Relaxed structures: amorphous SiO2/HfO2 with an oxide layer of 75% Ga and 25% Lu

Each slab has the added oxide between SiO2 below and HfO2 above. Learned potentials melted, quenched and relaxed it. DFT then relaxed only its middle, for up to 12 steps.

A slab (Ga6Hf24Lu2O108Si24), relaxed in r2SCAN:
164
Lattice="10.5 0 0 0 10.5 0 0 0 29" pbc="T T F"
O 8.34 2.939 5.245
O 9.342 5.638 5.484
O 2.795 9.296 5.675
O 4.373 0.968 5.833
O 0.444 3.66 5.843
O 0.24 7.899 5.808
Si 9.357 4.074 5.931
O 2.63 5.498 5.949
O 7.881 7.636 6.205
O 5.598 9.187 6.255
O 2.979 3.093 6.45
O 5.832 3.13 6.373
Si 9.432 7.019 6.352
Si 4.148 9.952 6.38
O 5.072 6.774 6.543
Si 1.552 8.604 6.548
Si 1.805 4.212 6.575
Si 4.413 2.364 6.681
Si 7.42 2.819 6.653
Si 6.339 7.835 6.819
Si 3.541 6.37 6.998
O 8.438 3.956 7.329
O 2.469 7.542 7.412
O 0.802 9.751 7.411
O 7.462 1.465 7.586
O 9.897 6.681 7.892
O 1.189 4.68 8.032
O 3.784 10.035 7.973
O 4.423 2.023 8.27
O 3.766 5.393 8.272
O 6.7 7.83 8.397
O 9.77 1.144 8.637
Si 0.62 0.262 8.651
O 1.883 1.278 8.651
Si 3.447 0.871 8.834
Si 0.252 5.694 8.893
Si 8.202 1.289 9.041
Si 3.177 5.926 9.715
O 1.571 6.36 9.733
Si 5.85 7.645 9.819
O 7.728 0.045 9.919
O 8.153 2.665 9.898
O 9.744 4.913 9.872
O 4.307 7.096 9.955
O 0.616 9.943 10.066
O 3.677 0.731 10.413
O 5.635 9.143 10.431
O 6.932 6.812 10.635
Si 9.108 3.687 10.749
O 3.352 4.738 10.806
Si 6.705 10.123 11.096
O 9.829 7.978 11.304
O 10.268 2.921 11.55
Si 0.239 9.284 11.493
O 5.982 0.939 11.703
Si 4.365 1.078 11.821
Ga 8.151 7.473 11.8
O 8.126 4.32 11.857
Si 4.047 4.213 12.159
O 5.562 4.7 12.233
O 3.931 2.58 12.273
O 1.64 9.122 12.329
O 7.481 9.264 12.251
O 9.932 10.418 12.464
Si 7.04 4.987 12.829
O 3.894 10.448 12.871
Lu 0.31 1.774 13.128
O 7.494 6.484 13.159
O 3.213 4.839 13.426
Si 2.577 9.749 13.508
Ga 8.624 9.707 13.678
O 9.373 8.072 14.047
O 1.818 0.552 14.193
O 7.064 4.276 14.296
O 2.893 8.668 14.64
O 7.695 0.106 14.895
O 9.954 1.392 15.018
O 1.53 3.163 15.109
Hf 2.242 4.951 15.056
O 0.766 6.335 15.098
Si 9.747 7.117 15.266
Si 7.68 4.668 15.734
O 8.734 5.945 15.736
Hf 1.24 1.383 16.037
O 8.451 3.358 16.219
Hf 8.234 1.367 16.266
Lu 2.021 7.861 16.3
O 3.357 5.922 16.456
O 10.165 8.145 16.454
O 6.417 5.108 16.706
O 6.287 1.863 16.777
O 1.379 9.892 16.849
O 2.932 1.569 17.334
O 10.378 1.532 17.564
Hf 4.994 5.781 17.815
Ga 2.89 10.234 17.927
O 8.434 10.487 17.927
O 3.421 8.306 18.038
Hf 4.952 2.068 18.103
O 1.182 4.374 18.241
Hf 10.175 9.28 18.22
O 4.706 0.085 18.337
O 4.18 3.979 18.328
O 5.977 7.515 18.366
O 9.147 4.191 18.586
O 8.96 7.518 18.595
O 0.991 7.618 18.553
Ga 10.407 2.829 18.8
Hf 10.373 5.892 18.946
Ga 5.154 8.995 19.04
O 1.656 10.099 19.4
O 6.597 2.188 19.492
O 6.512 5.42 19.559
Hf 2.606 4.157 19.718
Hf 7.889 0.436 19.83
Hf 7.475 7.28 19.818
Hf 7.699 3.877 19.907
O 3.798 6.003 19.888
Hf 2.548 7.593 19.873
O 1.202 2.598 20.1
O 6.742 9.271 20.055
O 9.434 9.603 20.21
Ga 2.203 1.094 20.278
O 9.079 2.19 20.281
O 3.726 2.255 20.252
O 1.305 5.82 20.326
O 8.97 5.796 20.436
O 3.94 9.022 20.442
O 2.711 0.551 21.981
O 7.962 0.55 21.971
O 2.711 4.05 21.98
O 7.963 4.049 21.97
O 2.713 7.549 21.981
O 7.964 7.549 21.97
O 5.237 0.545 22.175
O 10.489 0.545 22.172
O 5.237 4.045 22.175
O 10.49 4.046 22.17
O 5.238 7.544 22.174
O 10.491 7.547 22.168
Hf 4.124 2.296 22.467
Hf 9.376 2.296 22.455
Hf 4.124 5.795 22.467
Hf 9.376 5.796 22.455
Hf 4.126 9.295 22.465
Hf 9.377 9.295 22.455
Hf 1.459 0.544 23.563
Hf 6.713 0.544 23.557
Hf 1.459 4.045 23.563
Hf 6.713 4.044 23.557
Hf 1.459 7.545 23.562
Hf 6.713 7.544 23.556
O 2.754 2.299 23.939
O 8.006 2.298 23.927
O 2.753 5.795 23.938
O 8.006 5.797 23.925
O 2.754 9.297 23.937
O 8.005 9.297 23.925
O 0.313 2.295 23.983
O 5.567 2.294 23.988
O 0.312 5.796 23.984
O 5.566 5.795 23.988
O 0.312 9.294 23.985
O 5.566 9.294 23.988

A slab (Ga6Hf24Lu2O108Si24), relaxed in r2SCAN:
164
Lattice="10.5 0 0 0 10.5 0 0 0 29" pbc="T T F"
O 6.88 1.986 5.395
O 9.453 3.037 5.384
O 0.9 5.006 5.488
O 8.8 5.603 5.609
O 7.811 8.13 5.63
O 8.746 0.333 5.768
O 3.539 5.602 5.786
O 6.226 5.941 5.888
O 4.389 0.881 6.047
Si 8.409 1.913 5.971
Si 9.922 4.499 6.004
O 1.839 7.519 5.999
O 4.967 3.49 6.093
Si 7.684 6.596 6.231
Si 5.539 1.998 6.318
Si 2.026 5.938 6.252
O 10.185 8.838 6.317
O 2.057 10.131 6.299
Si 4.941 5.082 6.404
Si 8.664 9.329 6.378
Si 1.22 8.806 6.741
Si 3.386 0.126 7.089
O 8.416 2.32 7.542
O 10.035 4.465 7.633
O 7.998 6.759 7.846
O 3.985 9.291 7.774
O 5.978 1.661 7.863
O 1.813 5.718 7.853
O 8.048 9.364 7.898
O 4.933 5.23 8.008
O 3.024 1.074 8.332
O 1.68 3.224 8.43
O 1.264 8.725 8.363
Si 0.859 4.606 8.547
O 5.887 7.891 8.557
Si 7.259 2.281 8.657
Si 7.469 8.053 8.698
Si 4.512 8.521 9.076
Si 2.811 2.388 9.207
O 6.768 3.715 9.229
Si 5.284 4.37 9.322
O 10.231 0.108 9.422
O 4.171 3.206 9.463
O 3.594 7.299 9.632
Si 0.656 9.293 9.734
O 7.854 1.396 9.864
O 0.585 4.953 10.121
O 7.732 8.055 10.264
O 4.784 9.502 10.348
Si 9.214 0.815 10.496
O 10.249 8.194 10.513
O 5.227 5.382 10.577
O 2.234 2.004 10.651
O 1.832 9.697 10.772
Si 4.042 6.429 10.939
O 10.069 1.994 11.211
Si 8.857 8.518 11.317
O 2.807 5.526 11.44
Si 1.263 5.096 11.602
O 8.832 10.141 11.552
Si 1.088 2.14 11.761
Si 4.836 9.107 11.936
O 4.556 7.49 12.047
O 1.178 3.646 12.382
Si 2.012 9.94 12.369
O 0.566 6.209 12.544
O 6.232 9.49 12.588
O 8.628 7.757 12.695
O 3.591 9.865 12.701
O 1.397 0.905 12.787
O 7.362 1.986 13.159
O 1.191 8.784 13.156
Ga 6.858 0.351 13.596
Si 1.015 7.264 13.707
O 2.344 6.768 14.422
Ga 8.71 8.365 14.37
O 8.556 10.177 14.486
Lu 7.913 3.263 14.612
O 10.299 7.381 14.818
O 5.687 0.315 14.998
O 9.825 4.13 14.967
O 4.768 5.032 15.319
Ga 3.168 5.701 15.556
Ga 0.605 3.17 15.725
O 7.492 4.901 15.856
O 7.919 7.718 15.915
Ga 9.178 0.459 16.013
O 0.319 1.355 15.992
O 2.999 1.37 16.062
O 1.947 4.381 16.14
Lu 9.291 5.965 16.179
O 7.993 1.898 16.313
O 3.184 8.845 16.33
Hf 4.344 10.442 16.26
Ga 5.922 5.137 16.666
O 8.863 9.837 17.449
O 3.186 6.306 17.48
Hf 1.862 1.336 17.628
O 0.489 3.183 17.747
O 5.682 3.434 17.726
O 5.903 6.699 17.706
O 5.947 9.827 17.682
O 0.664 6.599 17.77
Hf 2.139 8.205 17.831
Hf 7.45 8.226 17.835
O 0.997 9.954 17.861
Hf 7.256 2.151 18.144
O 8.529 6.437 18.129
Hf 1.936 4.774 18.21
O 3.536 0.346 18.337
O 2.883 2.937 18.534
O 8.295 3.674 18.688
O 8.726 1.245 19.292
Hf 4.729 6.605 19.336
O 3.551 8.332 19.261
Hf 9.974 10.064 19.251
Hf 9.947 6.793 19.432
Hf 4.908 9.975 19.398
Hf 9.936 2.95 19.455
Hf 4.611 3.372 19.457
O 8.723 8.478 19.528
O 5.819 1.483 19.719
O 3.372 5.065 19.655
O 0.748 1.318 19.798
O 0.486 4.858 19.81
O 0.775 8.328 19.831
O 5.878 4.921 19.942
O 6.049 8.27 19.856
O 4.792 3.118 21.523
O 10.041 3.113 21.515
O 4.792 6.618 21.522
O 10.04 6.616 21.515
O 4.793 10.12 21.523
O 10.042 10.118 21.519
O 2.072 3.119 21.71
O 7.321 3.12 21.717
O 2.071 6.617 21.715
O 7.321 6.621 21.722
O 2.073 10.117 21.714
O 7.323 10.122 21.717
Hf 0.958 1.367 21.996
Hf 6.207 1.37 22.006
Hf 0.959 4.866 21.997
Hf 6.209 4.87 22.007
Hf 0.959 8.367 21.999
Hf 6.21 8.371 22.005
Hf 3.543 3.117 23.106
Hf 8.797 3.117 23.104
Hf 3.546 6.616 23.107
Hf 8.799 6.618 23.107
Hf 3.545 10.117 23.106
Hf 8.796 10.12 23.106
O 2.4 1.37 23.522
O 4.843 1.367 23.483
O 7.652 1.371 23.531
O 10.095 1.368 23.475
O 2.4 4.867 23.528
O 4.844 4.869 23.482
O 7.654 4.868 23.533
O 10.095 4.865 23.472
O 2.401 8.368 23.529
O 4.843 8.367 23.479
O 7.653 8.374 23.532
O 10.095 8.363 23.475

A slab (Ga6Hf24Lu2O108Si24), relaxed in r2SCAN:
164
Lattice="10.5 0 0 0 10.5 0 0 0 29" pbc="T T F"
O 8.882 0.385 5.161
O 0.942 1.291 5.254
O 3.593 0.827 5.388
O 0.524 9.231 5.383
O 6.196 0.616 5.473
O 0.556 6.672 5.615
Si 10.387 0.167 5.741
O 2.601 3.229 5.896
Si 7.65 1.052 6.007
Si 2.325 1.642 5.997
O 7.774 2.646 5.954
O 9.667 4.363 6.112
O 2.803 8.039 6.12
Si 1.197 8.036 6.236
O 5.389 7.23 6.303
Si 4.857 0.524 6.372
O 7.023 5.058 6.377
Si 8.195 3.984 6.733
O 4.294 5.002 6.708
Si 0.125 5.529 6.682
Si 5.708 5.776 6.965
Si 4.173 8.086 6.981
Si 2.924 4.26 7.111
O 4.696 9.592 7.073
O 1.544 5.079 7.342
O 10.269 0.291 7.351
O 7.701 0.554 7.559
O 2.305 1.253 7.6
O 4.858 1.587 7.629
O 9.619 6.216 7.776
O 0.794 8.129 7.833
O 8.339 3.732 8.33
O 8.791 8.791 8.255
Si 8.999 10.402 8.261
Si 3.509 1.893 8.507
O 3.242 3.494 8.516
O 3.883 7.493 8.474
Si 9.894 7.629 8.512
O 5.988 5.991 8.552
Si 5.116 7.02 9.455
O 9.189 0.364 9.768
O 3.329 1.272 9.984
Si 8.174 3.725 9.966
O 5.969 8.283 10.012
O 10.235 7.488 10.052
O 7.52 2.283 10.384
O 7.092 4.815 10.512
O 9.524 3.965 10.815
O 4.77 6.178 10.792
Si 8.161 0.895 10.882
O 6.969 10.373 11.23
Si 5.862 9.217 11.326
O 4.384 9.84 11.349
Si 3.35 0.552 11.432
Si 5.837 5.146 11.453
Si 9.944 7.45 11.62
O 5.006 3.786 11.699
O 8.356 7.531 11.817
O 1.981 10.463 12.072
O 9.108 1.035 12.161
O 0.114 6.137 12.252
O 0.109 8.714 12.391
O 3.881 1.65 12.491
Ga 9.77 4.603 12.53
Si 4.035 3.203 12.812
O 5.939 8.43 12.779
O 2.593 3.942 12.917
O 6.368 5.623 12.916
Si 1.372 9.369 13.122
Ga 7.468 7.2 13.331
O 8.688 3.306 13.43
Si 9.481 1.85 13.47
O 0.542 2.163 13.64
O 2.468 8.316 13.663
O 4.838 3.265 14.289
Si 1.946 4.486 14.314
O 8.452 5.908 14.317
O 0.361 4.776 14.393
Ga 5.862 9.128 14.516
O 0.761 9.999 14.549
Lu 7.049 4.244 14.57
O 6.09 0.456 14.689
O 9.015 0.97 14.736
O 2.966 5.698 14.753
O 7.616 8.518 14.758
O 3.295 0.61 14.9
Hf 1.569 1.335 15.2
Ga 4.73 1.593 15.28
O 2.292 3.4 15.491
Hf 2.554 7.606 15.491
Ga 9.774 5.856 15.602
O 5.736 5.525 15.732
O 0.508 7.284 15.722
O 4.609 8.496 15.694
Ga 7.528 0.947 15.771
Lu 9.525 9.065 15.795
O 6.798 2.585 16.135
Hf 4.055 4.524 16.377
O 8.613 4.646 16.682
O 4.181 2.503 16.872
O 8.531 0.139 17.037
O 8.66 7.252 17.013
O 1.347 1.177 17.124
O 2.568 8.931 17.092
O 2.938 6.007 17.173
Hf 6.853 6.119 17.328
O 5.683 0.346 17.491
Hf 4.639 9.131 17.69
O 5.952 7.688 17.943
Hf 5.889 2.332 17.997
O 5.568 4.4 17.953
O 10.387 9.218 17.973
Hf 9.14 4.063 18.629
O 0.09 5.447 18.554
O 10.397 2.546 18.727
Hf 9.402 0.472 18.822
Hf 1.89 1.979 18.838
O 3.358 0.322 18.949
Hf 2.054 5.929 18.945
Hf 9.443 7.559 18.872
Hf 1.8 9.258 18.947
O 7.736 2.326 18.992
O 2.787 3.941 19.026
O 7.832 5.752 19.12
O 3.437 7.726 19.084
O 8.244 9.249 19.377
O 0.886 7.554 19.58
O 0.813 0.409 19.67
O 5.292 2.268 20.078
O 5.344 9.289 20.193
O 5.261 5.757 20.377
O 8.768 4.007 20.741
O 8.731 0.696 20.791
Hf 4.241 4.039 20.809
O 8.754 7.358 20.819
Hf 4.273 0.47 20.863
O 2.881 2.186 20.877
O 2.851 5.772 20.869
Hf 4.371 7.538 20.898
O 2.865 9.302 20.937
Hf 7.243 2.264 21.151
Hf 7.242 5.768 21.151
Hf 7.243 9.265 21.154
O 6.352 0.515 21.776
O 0.328 2.256 21.808
O 6.354 4.016 21.769
O 0.327 5.761 21.81
O 6.352 7.515 21.778
O 0.326 9.259 21.819
Hf 9.764 0.513 22.524
Hf 9.766 4.014 22.511
Hf 9.764 7.514 22.52
O 3.405 0.511 22.697
Hf 2.078 2.26 22.744
O 3.407 4.015 22.696
Hf 2.079 5.762 22.746
O 3.409 7.514 22.707
Hf 2.079 9.259 22.75
O 8.55 2.263 22.87
O 8.548 5.758 22.866
O 8.548 9.259 22.877
O 1.039 0.514 23.593
O 1.039 4.009 23.584
O 1.038 7.508 23.591

A slab (Ga6Hf24Lu2O108Si24), relaxed in r2SCAN:
164
Lattice="10.5 0 0 0 10.5 0 0 0 29" pbc="T T F"
O 8.595 2.858 5.366
O 0.786 3.398 5.542
O 10.207 0.818 5.63
O 5.875 2.416 5.687
O 2.65 5.409 5.704
O 3.262 2.797 5.84
O 3.583 8.041 5.914
O 1.741 9.798 5.906
Si 10.053 2.413 5.968
O 4.184 0.282 6.126
Si 2.167 3.931 6.245
Si 7.246 3.088 6.267
O 9.866 8.601 6.324
Si 4.482 1.883 6.371
Si 0.245 10.005 6.44
O 7.181 4.684 6.549
O 5.073 6.066 6.478
Si 3.532 6.531 6.518
O 7.477 7.368 6.516
Si 3.209 9.513 6.501
Si 6.567 6.095 7.052
Si 8.673 8.107 7.348
O 10.048 2.59 7.578
O 7.49 2.323 7.676
O 2.063 4.099 7.879
O 4.572 2.184 7.96
O 2.935 6.519 8.038
O 0.291 10.341 8.03
O 3.147 9.309 8.104
O 8.343 9.506 8.143
Si 8.811 2.454 8.598
O 8.938 7.068 8.617
O 6.499 6.269 8.673
Si 2.335 5.307 8.95
Si 9.527 10.202 9.04
Si 4.922 1.662 9.439
O 8.995 1.142 9.512
O 8.797 3.752 9.521
O 4.837 0.052 9.581
Si 3.504 9.622 9.646
O 0.982 5.752 9.726
Si 7.661 6.854 9.666
O 6.352 2.091 10.08
O 3.413 4.949 10.108
O 9.964 9.381 10.328
O 2.278 10.497 10.293
O 7.285 8.238 10.356
O 3.817 2.273 10.46
O 3.771 8.393 10.647
O 7.907 5.755 10.833
Si 8.626 4.326 11.011
Si 0.594 5.835 11.306
Si 6.806 1.989 11.643
Si 1.626 0.448 11.682
O 0.501 1.627 11.701
O 10.085 4.615 11.662
Si 3.437 5.251 11.707
O 10.426 7.237 11.692
Si 10.191 8.803 11.812
O 7.811 3.24 11.908
Ga 7.212 9.208 11.861
O 7.532 0.599 12.039
Si 3.944 2.345 12.065
O 4.532 6.366 12.073
O 1.96 5.747 12.154
Si 4.316 8 12.173
O 0.95 9.652 12.414
O 5.441 2.012 12.539
O 3.616 3.85 12.518
O 2.774 1.302 12.64
O 5.63 8.826 12.566
O 8.898 9.101 12.751
Ga 1.014 2.398 13.289
O 3.19 8.335 13.273
Lu 8.929 0.633 13.871
O 0.915 3.843 14.233
O 0.305 1.233 14.536
O 7.731 2.224 14.749
Ga 2.449 7.466 14.657
O 3.43 5.84 14.924
O 0.902 6.572 14.967
O 8.782 4.994 15.207
O 5.013 0.224 15.276
Ga 1.987 4.815 15.329
O 5.571 7.401 15.374
O 7.891 10.237 15.463
Ga 6.52 1.093 15.601
O 2.946 3.075 15.828
Ga 5.071 5.738 15.827
O 5.955 4.145 15.858
O 8.555 7.851 16.227
O 2.744 8.522 16.163
Hf 4.789 8.963 16.16
Lu 0.827 2.404 16.306
Hf 7.951 3.65 16.283
Hf 9.818 6.328 16.255
Si 8.035 9.26 16.779
O 0.944 4.677 16.898
O 9.366 2.388 17.084
Hf 4.356 3.077 17.137
O 6.301 2.073 17.178
O 6.488 9.32 17.365
O 4.437 5.097 17.526
O 0.366 7.693 17.73
O 9.155 5.148 17.827
O 9.011 9.943 17.874
O 1.138 1.259 18.037
O 4.383 8.086 17.989
O 4.142 1.23 18.165
Hf 2.33 8.066 18.193
O 2.842 3.339 18.805
Hf 0.347 4.915 18.915
Hf 9.678 1.333 18.973
O 2.289 6.165 19.046
O 7.784 7.777 19.041
Hf 6.036 1.473 19.227
O 2.465 9.706 19.226
O 7.871 1.884 19.254
Hf 5.93 8.257 19.277
Hf 9.604 8.34 19.325
Hf 2.582 1.182 19.373
Hf 3.872 5.008 19.459
O 0.079 3.091 19.773
O 5.264 3.206 19.798
O 5.239 6.485 19.916
O 5.612 10.12 19.92
O 10.356 10.136 19.94
O 10.373 6.564 19.953
O 3.904 1.34 21.526
O 9.155 1.346 21.52
O 3.901 4.843 21.524
O 9.149 4.845 21.521
O 3.903 8.344 21.527
O 9.152 8.337 21.524
O 1.18 1.339 21.722
O 6.432 1.34 21.713
O 1.178 4.84 21.726
O 6.428 4.84 21.714
O 1.18 8.334 21.725
O 6.43 8.341 21.715
Hf 0.066 3.089 22.008
Hf 5.314 3.089 22.005
Hf 0.064 6.587 22.014
Hf 5.314 6.59 22.004
Hf 0.067 10.087 22.007
Hf 5.314 10.09 22.008
Hf 2.651 1.337 23.111
Hf 7.901 1.34 23.103
Hf 2.652 4.838 23.112
Hf 7.898 4.839 23.105
Hf 2.651 8.336 23.114
Hf 7.899 8.339 23.106
O 1.503 3.088 23.538
O 3.944 3.089 23.477
O 6.751 3.09 23.531
O 9.192 3.092 23.476
O 1.505 6.587 23.544
O 3.947 6.59 23.48
O 6.752 6.59 23.529
O 9.193 6.589 23.485
O 1.503 10.086 23.537
O 3.945 10.092 23.483
O 6.753 10.09 23.532
O 9.193 10.093 23.474

A slab (Ga6Hf24Lu2O108Si24), relaxed in r2SCAN:
164
Lattice="10.5 0 0 0 10.5 0 0 0 29" pbc="T T F"
O 2.804 2.815 5.406
O 8.186 3.61 5.387
O 4.209 0.537 5.617
O 5.684 2.677 5.553
O 9.304 6.249 5.644
O 0.268 4.088 5.727
O 7.726 0.898 5.771
O 0.856 7.983 5.829
Si 4.201 2.12 5.979
O 6.186 9.282 6.05
Si 7.235 2.443 6.062
Si 9.264 4.665 6.06
O 3.549 8.567 6.137
O 8.827 8.846 6.07
Si 1.425 3.113 6.298
Si 9.853 7.605 6.38
Si 4.667 9.713 6.438
Si 7.643 9.903 6.463
O 0.707 1.694 6.691
Si 2.077 8.446 6.812
O 1.689 9.894 7.417
O 4.124 2.274 7.585
O 8.797 4.752 7.615
O 7.365 2.613 7.684
O 1.978 3.761 7.683
Si 0.971 0.713 7.974
O 2.145 7.383 8.045
O 10.065 7.369 8.006
O 4.688 10.034 8.026
O 7.71 10.076 8.073
Si 2.926 2.761 8.552
Si 7.881 3.848 8.602
O 10.11 0.345 8.737
O 1.993 1.491 8.982
Si 0.854 7.152 9.009
Si 8.574 0.776 9.133
O 6.563 4.486 9.258
O 8.654 2.568 9.497
O 3.758 3.752 9.558
Si 4.672 9.986 9.619
O 0.782 5.742 9.853
Si 5.15 4.414 10.115
O 0.941 8.331 10.111
O 5.404 8.619 10.109
O 3.135 9.918 10.144
O 5.345 0.873 10.197
O 5.009 5.956 10.501
O 8.257 0.244 10.61
Si 2.233 8.845 10.937
Si 4.864 7.449 11.108
O 3.251 7.629 11.251
O 5.415 3.398 11.366
Si 0.613 5.141 11.369
O 0.715 3.497 11.49
Si 5.232 1.745 11.568
O 9.643 5.543 11.932
Ga 8.135 1.017 12.214
O 3.904 1.316 12.339
O 1.805 5.688 12.323
O 1.597 9.405 12.285
O 5.576 7.642 12.527
O 6.469 1.672 12.616
Si 0.305 2.685 12.842
O 9.235 2.279 12.989
O 1.052 1.271 13.058
O 4.346 5.171 13.265
Si 8.952 5.836 13.402
O 8.293 7.315 13.376
Si 2.934 5.843 13.462
Si 1.369 10.279 13.6
O 8.073 10.286 13.574
Lu 5.906 3.84 13.847
O 7.963 4.656 13.902
O 3.039 7.438 14.019
Ga 4.043 0.816 14.093
Ga 4.881 8.088 14.102
Ga 8.969 8.784 14.082
O 0.491 3.626 14.166
O 10.202 6.035 14.429
O 0.209 9.428 14.447
O 5.313 9.896 14.399
O 2.611 10.336 14.606
O 4.667 2.305 14.879
O 2.297 5.293 14.891
Si 0.685 5.053 15.274
Hf 6.954 0.086 15.363
O 7.223 2.028 15.369
Lu 9.201 2.768 15.37
O 4.895 7.435 15.803
O 8.505 9.308 15.892
O 5.721 4.505 15.969
Hf 2.558 7.299 16.103
O 10.442 1.152 16.224
O 10.448 4.137 16.436
Ga 10.355 9.756 16.389
O 0.94 6.226 16.552
Hf 5.397 2.645 16.82
Ga 5.356 6.019 16.924
O 1.454 8.798 17.024
O 5.93 0.55 17.093
O 3.502 6.221 17.475
O 3.615 2.674 17.58
O 8.813 2.68 17.753
O 8.872 6.314 17.844
O 3.729 9.747 17.806
Hf 10.488 1.651 18.23
Hf 10.473 5.219 18.233
O 9.954 10.046 18.206
O 6.193 3.316 18.523
O 5.976 6.198 18.613
O 1.001 3.371 18.831
Hf 2.227 9.46 18.879
Hf 5.374 10.223 18.884
O 6.805 8.759 18.986
O 1.71 0.853 19.054
O 1.313 6.396 19.145
Hf 2.894 2.623 19.373
Hf 7.757 6.585 19.382
O 6.95 0.852 19.517
Hf 7.761 2.78 19.453
Hf 3.209 6.265 19.475
Hf 8.42 9.853 19.52
O 8.907 4.665 19.838
O 4.16 1.04 19.948
O 3.678 8.195 19.887
O 9.374 1.261 19.961
O 3.766 4.433 19.962
O 9.121 8.04 20.029
O 2.68 2.821 21.597
O 7.931 2.829 21.6
O 2.686 6.327 21.596
O 7.934 6.325 21.602
O 2.684 9.832 21.601
O 7.935 9.826 21.601
O 5.209 2.824 21.794
O 10.459 2.827 21.797
O 5.211 6.327 21.798
O 10.461 6.325 21.79
O 5.213 9.826 21.792
O 10.461 9.826 21.799
Hf 4.094 1.075 22.084
Hf 9.347 1.075 22.085
Hf 4.098 4.575 22.08
Hf 9.345 4.576 22.085
Hf 4.099 8.077 22.082
Hf 9.347 8.075 22.085
Hf 1.432 2.824 23.184
Hf 6.68 2.825 23.184
Hf 1.433 6.324 23.18
Hf 6.684 6.325 23.188
Hf 1.433 9.825 23.186
Hf 6.682 9.825 23.184
O 0.284 1.076 23.612
O 2.726 1.077 23.56
O 5.533 1.075 23.611
O 7.974 1.078 23.555
O 0.286 4.578 23.61
O 2.727 4.575 23.55
O 5.535 4.575 23.609
O 7.976 4.577 23.56
O 0.286 8.073 23.611
O 2.727 8.077 23.552
O 5.536 8.079 23.612
O 7.977 8.075 23.558

A slab (Ga6Hf24Lu2O108Si24), relaxed in r2SCAN:
164
Lattice="10.5 0 0 0 10.5 0 0 0 29" pbc="T T F"
O 7.322 1.73 5.473
O 6.641 9.567 5.553
O 9.236 10.458 5.582
O 7.495 7.1 5.739
O 0.609 8.67 5.698
O 7.77 4.581 5.791
O 1.306 0.767 5.941
Si 7.697 0.242 6.025
O 10.034 6.24 6.004
O 4.83 7.526 6.14
O 2.22 6.694 6.198
Si 0.179 10.134 6.236
Si 6.352 8.117 6.285
O 3.028 2.708 6.412
Si 7.357 3.101 6.379
Si 8.454 5.959 6.381
O 4.219 4.967 6.501
Si 0.727 7.261 6.498
Si 3.73 6.478 6.765
O 5.844 3.1 6.997
Si 1.938 1.7 7.113
Si 4.263 3.494 7.168
O 8.655 2.882 7.308
O 7.672 0.173 7.659
O 0.671 2.4 7.914
O 6.643 8.289 7.867
O 0.143 10.117 7.866
O 8.443 6.073 8.014
O 0.541 7.594 8.099
O 2.887 0.908 8.2
O 3.634 6.554 8.363
Si 9.725 2.888 8.495
Si 7.491 9.409 8.668
O 3.903 3.24 8.76
Si 0.024 8.908 8.947
O 10.012 4.357 9.13
O 8.918 8.859 9.221
Si 8.787 5.369 9.418
Si 3.353 1.836 9.454
O 9.115 2.127 9.8
O 7.62 4.326 9.87
Si 3.619 6.832 9.923
O 6.648 9.936 9.938
O 3.465 8.463 10.143
O 4.461 0.942 10.164
O 0.891 8.998 10.284
O 2.116 1.988 10.513
O 2.293 6.094 10.51
O 6.675 2.042 10.619
O 9.071 6.429 10.587
Si 5.93 0.64 10.715
Si 7.979 2.94 10.662
O 4.832 6.318 10.844
Si 2.265 8.919 11.109
O 10.46 0.615 11.738
Si 1.427 1.246 11.804
O 6.944 7.417 11.784
Si 8.518 7.102 11.964
O 2.408 10.313 11.975
Si 2.054 6.031 12.116
Si 5.809 6.316 12.137
O 8.417 3.247 12.215
O 5.826 0.266 12.268
O 6.524 4.871 12.26
O 2.312 7.786 12.351
O 9.261 8.409 12.403
O 0.508 5.872 12.456
O 2.921 4.899 12.845
O 1.468 2.272 13.047
Ga 9.831 9.984 13.031
O 8.561 5.914 13.212
Si 7.745 4.322 13.278
O 5.209 6.632 13.618
Si 5.074 0.496 13.654
O 4.196 1.86 13.814
Ga 2.515 8.978 13.916
O 4.343 9.561 13.946
Ga 10.291 5.28 13.973
O 0.725 9.342 14.131
Hf 2.788 3.31 14.208
O 9.017 0.494 14.327
O 6.497 3.823 14.403
O 9.03 4.005 14.538
O 6.213 0.668 14.825
Ga 5.489 5.401 14.934
O 2.919 7.482 15.008
O 1.203 4.97 15.08
Lu 10.16 2.151 15.33
O 3.876 4.685 15.49
Ga 6.201 2.369 15.562
O 1.855 2.268 15.657
O 6.56 8.683 15.719
O 2.592 9.88 15.722
Hf 4.544 8.636 15.884
O 6.956 5.792 16
Hf 7.929 10.343 15.958
O 9.111 8.638 16.081
O 7.923 2.213 16.208
Hf 0.663 9.257 16.186
Hf 2.439 6.011 16.326
Ga 7.774 7.401 16.614
O 10.048 0.378 16.747
O 4.854 2.445 16.767
Hf 8.252 4.251 16.912
O 1.049 7.487 16.998
Lu 3.027 1.08 17.09
O 10.104 3.378 17.149
O 4.302 6.955 17.078
O 4.711 10.082 17.223
O 9.111 6.12 17.272
O 7.59 0.002 17.963
O 6.744 3.974 18.124
O 1.582 5.313 18.113
O 1.526 10.266 18.063
O 6.93 7.739 18.262
O 2.651 2.771 18.448
Hf 4.95 3.214 18.644
Hf 0.026 6.614 18.616
Hf 0.772 3.434 18.807
Hf 5.35 6.798 18.847
Hf 5.883 10.087 18.849
Hf 10.307 10.388 18.829
O 4.872 1.312 19.297
O 4.445 5.033 19.319
O 9.858 8.457 19.277
O 10.017 1.73 19.367
O 9.871 4.887 19.404
O 4.6 8.522 19.391
O 0.559 3.243 20.987
O 5.808 3.248 20.98
O 0.561 6.749 20.985
O 5.809 6.745 20.978
O 0.56 10.245 20.99
O 5.81 10.245 20.98
O 3.278 3.246 21.172
O 8.533 3.248 21.179
O 3.283 6.747 21.179
O 8.531 6.749 21.174
O 3.282 10.249 21.172
O 8.535 10.246 21.18
Hf 4.398 1.498 21.459
Hf 9.65 1.497 21.471
Hf 4.396 4.996 21.461
Hf 9.646 5 21.465
Hf 4.399 8.498 21.459
Hf 9.65 8.497 21.47
Hf 1.812 3.245 22.569
Hf 7.059 3.246 22.566
Hf 1.812 6.746 22.57
Hf 7.059 6.746 22.564
Hf 1.817 10.246 22.571
Hf 7.062 10.245 22.566
O 0.518 1.498 22.947
O 5.766 1.499 22.933
O 0.514 5.001 22.938
O 5.762 4.997 22.936
O 0.52 8.495 22.945
O 5.766 8.498 22.934
O 2.962 1.497 22.988
O 8.207 1.496 22.992
O 2.957 4.992 22.99
O 8.204 4.999 22.989
O 2.962 8.5 22.989
O 8.208 8.494 22.993
